Relaxed structures from a DFT study of VP4 (C2/c)

They can include metastable forms and reference structures, such as a clean host or a free molecule. Learned potentials proposed many of the starting structures, and made any amorphous part.

A crystal (VP4), relaxed in rev-vdW-DF2:
{"group": "C2/c", "cell": {"a": 5.265, "b": 10.977, "c": 5.829, "beta": 110.43}, "sites": [["P", "8f", 0.2254, 0.4104, 0.824], ["P", "8f", 0.2257, 0.2786, 0.3098], ["V", "4e", 0, 0.0618, 0.75]]}
